Relaxed crystal structures

CoIn (P6/mmm), relaxed in r2SCAN:
{"group": "P6/mmm", "cell": {"a": 5.207, "c": 4.535}, "sites": [["Co", "3f", 0.5, 0, 0], ["In", "1a", 0, 0, 0], ["In", "2d", "1/3", "2/3", 0.5]]}

CoGe (Pnma), no spin, relaxed in r2SCAN:
{"group": "Pnma", "cell": {"a": 5.357, "b": 3.142, "c": 6.096}, "sites": [["Co", "4c", 0.0032, 0.25, 0.2022], ["Ge", "4c", 0.1956, 0.25, 0.5668]]}
